Crystal record: KRbNbBr2I4 (C2)

KRbNbBr2I4 was modelled from Rb2NbBr2I4 (C2/m; itself a constructed crystal) by replacing 50% of the Rb by K in an ordered pattern.

The geometry is from r2SCAN (VASP, 450 eV cutoff) under symmetry constraints. Values from PBEsol (VASP) and the machine-learned potential PET-OMAD-S follow a separate relaxation.

Computing times, on virtual CPUs of a shared AMD EPYC server
Method | k-points | One run
r2SCAN (VASP) | 6×6×6 | not given
r2SCAN (GPAW) | 6×6×6 | 8.9 min on 8 CPUs
PBEsol (VASP) | 6×6×6 | not given
PET-OMAD-S | n/a | under 1 s on 1 CPU
PBEsol+DMFT (w2dynamics) | 6×6×6 | not given
One run is the wall time to compute the 9-atom cell from scratch, at fixed geometry with those k-points, plus any analysis of its bands, orbitals and charges, which differs between methods. DMFT's k-points and times are for primitive cells, which can have fewer atoms, and one run covers its bands and all the iterations of its loop.

The formation energy's elemental references include the Br2 molecule and the I2 molecule. The density of states is a broadened average over interpolated bands, and can be 20% or more from the value at the Fermi level itself. The k-mesh alone can make changes of about 3% in the density of states, so its trend here is hardly resolved.

Formation energy (eV/atom): r2SCAN gives −1.351, PBEsol gives −1.209, PET-OMAD-S gives −1.170
Volume per atom (Å³): r2SCAN gives 38.55, PBEsol gives 36.14, PET-OMAD-S gives 36.01
Bulk modulus (GPa): PET-OMAD-S gives 12
Density of states within 0.4 eV of E_F (states/eV per atom): r2SCAN gives 0.75, PBEsol gives 0.73

It has no band gap in r2SCAN, and the states at the Fermi level are mainly Nb d. The hybrid HSE06 in the program VASP has no result, as it failed a test of convergence. Dynamical mean-field theory (PBEsol+DMFT in w2dynamics; U = 3.1 eV and J = 0.48 eV on Nb d; a static U of 3 eV on Br p and 3 eV on I p) describes the paramagnet at 600 K. Such results depend on U and J, and some true Mott insulators stay metals. The paramagnet is a bad metal, in which d electrons of Nb scatter too strongly to form quasiparticles, so it has no mass enhancement. It has unscreened d moments of up to 1.0 μB.

At 0 K, PET-OMAD-S finds no imaginary vibration in a supercell of 72 atoms.

The crystal is monoclinic (C2). Its primitive cell in POSCAR format:
KRbNbBr2I4
1.0
5.1946 5.8812 -0.0273
5.1946 -5.8812 -0.0273
-5.1921 0 -5.6506
Br K Rb Nb I
2 1 1 1 4
Direct
0.1969 0.2036 0.4174
0.7964 0.8031 0.5826
0.7754 0.2246 0
0.2274 0.7726 0
0.9999 0.0001 0.5
0.759 0.241 0.5
0.2402 0.7598 0.5
0.2932 0.2883 0.9866
0.7117 0.7068 0.0134